Relaxed crystal structures

Mn5Pd3 (Cmmm), relaxed in r2SCAN:
{"group": "Cmmm", "cell": {"a": 7.917, "b": 7.532, "c": 3.933}, "sites": [["Mn", "2a", 0, 0, 0], ["Mn", "4e", 0.25, 0.25, 0], ["Mn", "4j", 0, 0.263, 0.5], ["Pd", "2b", 0.5, 0, 0], ["Pd", "4h", 0.2361, 0, 0.5]]}

Mn9Ir4Pd7 (P4/m), relaxed in r2SCAN:
{"group": "P4/m", "cell": {"a": 8.83, "c": 3.678}, "sites": [["Mn", "1c", 0.5, 0.5, 0], ["Mn", "4j", 0.2989, 0.1043, 0], ["Mn", "4j", 0.4039, 0.7935, 0], ["Pd", "1a", 0, 0, 0], ["Pd", "2f", 0, 0.5, 0.5], ["Pd", "4k", 0.2049, 0.8984, 0.5], ["Ir", "4k", 0.4015, 0.3039, 0.5]]}

Mn9Ir4Pd7 (P4mm), relaxed in r2SCAN:
{"group": "P4mm", "cell": {"a": 3.942, "c": 18.391}, "sites": [["Mn", "1a", 0, 0, 0], ["Pd", "1b", 0.5, 0.5, 0.0003], ["Pd", "2c", 0.5, 0, 0.1071], ["Mn", "1a", 0, 0, 0.2052], ["Mn", "1b", 0.5, 0.5, 0.2058], ["Pd", "2c", 0.5, 0, 0.3061], ["Mn", "1a", 0, 0, 0.4085], ["Mn", "1b", 0.5, 0.5, 0.4087], ["Ir", "2c", 0.5, 0, 0.5061], ["Mn", "1a", 0, 0, 0.6015], ["Mn", "1b", 0.5, 0.5, 0.6012], ["Ir", "2c", 0.5, 0, 0.6967], ["Mn", "1a", 0, 0, 0.7946], ["Mn", "1b", 0.5, 0.5, 0.7941], ["Pd", "2c", 0.5, 0, 0.894]]}

Mn2Pd (Immm), relaxed in r2SCAN:
{"group": "Immm", "cell": {"a": 2.909, "b": 3.603, "c": 8.436}, "sites": [["Pd", "2a", 0, 0, 0], ["Mn", "4i", 0, 0, 0.3335]]}

Mn11IrPd6 (Pmm2), relaxed in r2SCAN:
{"group": "Pmm2", "cell": {"a": 8.396, "b": 3.819, "c": 8.264}, "sites": [["Ir", "1a", 0, 0, 0.6811], ["Mn", "1a", 0, 0, 0.356], ["Pd", "1a", 0, 0, 0.0185], ["Mn", "2e", 0.3247, 0, 0.6631], ["Mn", "2e", 0.3326, 0, 0.3356], ["Pd", "2e", 0.3327, 0, -0.0004], ["Mn", "1d", 0.5, 0.5, 0.833], ["Mn", "1d", 0.5, 0.5, 0.1645], ["Pd", "1d", 0.5, 0.5, 0.5002], ["Mn", "2f", 0.1569, 0.5, 0.8341], ["Mn", "2f", 0.1659, 0.5, 0.1638], ["Pd", "2f", 0.168, 0.5, 0.495]]}

Mn13Pd7Zn (C2), relaxed in r2SCAN:
{"group": "C2", "cell": {"a": 11.532, "b": 8.348, "c": 6.794, "beta": 109.03}, "sites": [["Zn", "2a", 0, 0.6644, 0], ["Mn", "2a", 0, 0.3394, 0], ["Mn", "4c", 0.1415, 0.3332, 0.4284], ["Mn", "4c", 0.2894, 0.3367, 0.8579], ["Mn", "4c", 0.4249, 0.3341, 0.281], ["Mn", "4c", 0.14, 0.6667, 0.4236], ["Mn", "4c", 0.288, 0.6607, 0.8548], ["Mn", "4c", 0.4245, 0.665, 0.2818], ["Pd", "2a", 0, 0.0005, 0], ["Pd", "4c", 0.1414, 0, 0.4301], ["Pd", "4c", 0.2873, -0.0005, 0.8587], ["Pd", "4c", 0.4278, 0.0001, 0.2846]]}

Mn13Pd7Cu (Imm2), relaxed in r2SCAN:
{"group": "Imm2", "cell": {"a": 2.904, "b": 25.177, "c": 8.396}, "sites": [["Cu", "2a", 0, 0, 0.668], ["Mn", "2a", 0, 0, 0.3368], ["Mn", "4d", 0, 0.142, 0.3358], ["Mn", "4d", 0, 0.2855, 0.3327], ["Mn", "4d", 0, 0.4314, 0.3285], ["Mn", "4d", 0, 0.1431, 0.6655], ["Mn", "4d", 0, 0.287, 0.6657], ["Mn", "4d", 0, 0.4283, 0.6672], ["Pd", "2a", 0, 0, 0.0012], ["Pd", "4d", 0, 0.1416, -0.0033], ["Pd", "4d", 0, 0.2854, 0], ["Pd", "4d", 0, 0.4301, 0.0017]]}

Mn13Pd7Zn (Imm2), relaxed in r2SCAN:
{"group": "Imm2", "cell": {"a": 2.919, "b": 25.071, "c": 8.43}, "sites": [["Zn", "2a", 0, 0, 0.6653], ["Mn", "2a", 0, 0, 0.3279], ["Mn", "4d", 0, 0.1416, 0.336], ["Mn", "4d", 0, 0.2857, 0.3327], ["Mn", "4d", 0, 0.4285, 0.3328], ["Mn", "4d", 0, 0.1431, 0.6648], ["Mn", "4d", 0, 0.2865, 0.6674], ["Mn", "4d", 0, 0.4283, 0.6655], ["Pd", "2a", 0, 0, -0.0047], ["Pd", "4d", 0, 0.1427, -0.0011], ["Pd", "4d", 0, 0.2854, 0], ["Pd", "4d", 0, 0.4312, 0.0014]]}

Mn13Pd7Ga (Imm2), relaxed in r2SCAN:
{"group": "Imm2", "cell": {"a": 2.944, "b": 24.834, "c": 8.455}, "sites": [["Ga", "2a", 0, 0, 0.6674], ["Mn", "2a", 0, 0, 0.321], ["Mn", "4d", 0, 0.1412, 0.3364], ["Mn", "4d", 0, 0.2858, 0.332], ["Mn", "4d", 0, 0.4272, 0.334], ["Mn", "4d", 0, 0.143, 0.6639], ["Mn", "4d", 0, 0.2865, 0.6684], ["Mn", "4d", 0, 0.428, 0.6645], ["Pd", "2a", 0, 0, -0.0061], ["Pd", "4d", 0, 0.1431, -0.0006], ["Pd", "4d", 0, 0.2853, -0.0003], ["Pd", "4d", 0, 0.433, 0.002]]}

Mn13Pd7As (Imm2), relaxed in r2SCAN:
{"group": "Imm2", "cell": {"a": 3.602, "b": 20.5, "c": 8.433}, "sites": [["As", "2a", 0, 0, 0.673], ["Mn", "2a", 0, 0, 0.3268], ["Mn", "4d", 0, 0.1434, 0.3323], ["Mn", "4d", 0, 0.2862, 0.3318], ["Mn", "4d", 0, 0.4281, 0.3346], ["Mn", "4d", 0, 0.1428, 0.6651], ["Mn", "4d", 0, 0.2856, 0.6652], ["Mn", "4d", 0, 0.4274, 0.665], ["Pd", "2a", 0, 0, 0.0065], ["Pd", "4d", 0, 0.1429, -0.0018], ["Pd", "4d", 0, 0.2864, -0.0003], ["Pd", "4d", 0, 0.4285, -0.0067]]}

Mn13Pd7Si (Imm2), relaxed in r2SCAN:
{"group": "Imm2", "cell": {"a": 3.572, "b": 20.445, "c": 8.391}, "sites": [["Si", "2a", 0, 0, 0.659], ["Mn", "2a", 0, 0, 0.3229], ["Mn", "4d", 0, 0.1422, 0.3331], ["Mn", "4d", 0, 0.2858, 0.332], ["Mn", "4d", 0, 0.4285, 0.3301], ["Mn", "4d", 0, 0.1417, 0.6657], ["Mn", "4d", 0, 0.2857, 0.6661], ["Mn", "4d", 0, 0.4284, 0.6637], ["Pd", "2a", 0, 0, -0.0077], ["Pd", "4d", 0, 0.143, -0.0017], ["Pd", "4d", 0, 0.2871, 0], ["Pd", "4d", 0, 0.4321, 0.0023]]}

Mn13Pd7Ga (C2), relaxed in r2SCAN:
{"group": "C2", "cell": {"a": 11.057, "b": 8.453, "c": 6.866, "beta": 105.79}, "sites": [["Ga", "2a", 0, 0.6631, 0], ["Mn", "2a", 0, 0.3254, 0], ["Mn", "4c", 0.1426, 0.3325, 0.4324], ["Mn", "4c", 0.2847, 0.3331, 0.8568], ["Mn", "4c", 0.4268, 0.3343, 0.2862], ["Mn", "4c", 0.142, 0.6672, 0.4293], ["Mn", "4c", 0.2872, 0.6655, 0.8558], ["Mn", "4c", 0.428, 0.6647, 0.285], ["Pd", "2a", 0, -0.0053, 0], ["Pd", "4c", 0.1436, 0, 0.4312], ["Pd", "4c", 0.2908, 0, 0.8598], ["Pd", "4c", 0.4299, 0, 0.2815]]}

Mn13Pd7Ga (I4mm), relaxed in r2SCAN:
{"group": "I4mm", "cell": {"a": 2.816, "c": 78.037}, "sites": [["Ga", "2a", 0, 0, 0.0005], ["Mn", "2a", 0, 0, 0.5244], ["Mn", "2a", 0, 0, 0.0487], ["Mn", "2a", 0, 0, 0.5737], ["Pd", "2a", 0, 0, 0.0973], ["Mn", "2a", 0, 0, 0.6208], ["Pd", "2a", 0, 0, 0.1444], ["Mn", "2a", 0, 0, 0.6679], ["Pd", "2a", 0, 0, 0.1914], ["Mn", "2a", 0, 0, 0.7149], ["Pd", "2a", 0, 0, 0.2385], ["Mn", "2a", 0, 0, 0.762], ["Pd", "2a", 0, 0, 0.2855], ["Mn", "2a", 0, 0, 0.809], ["Pd", "2a", 0, 0, 0.3325], ["Mn", "2a", 0, 0, 0.8561], ["Pd", "2a", 0, 0, 0.3796], ["Mn", "2a", 0, 0, 0.9031], ["Mn", "2a", 0, 0, 0.428], ["Mn", "2a", 0, 0, 0.9521], ["Mn", "2a", 0, 0, 0.4765]]}
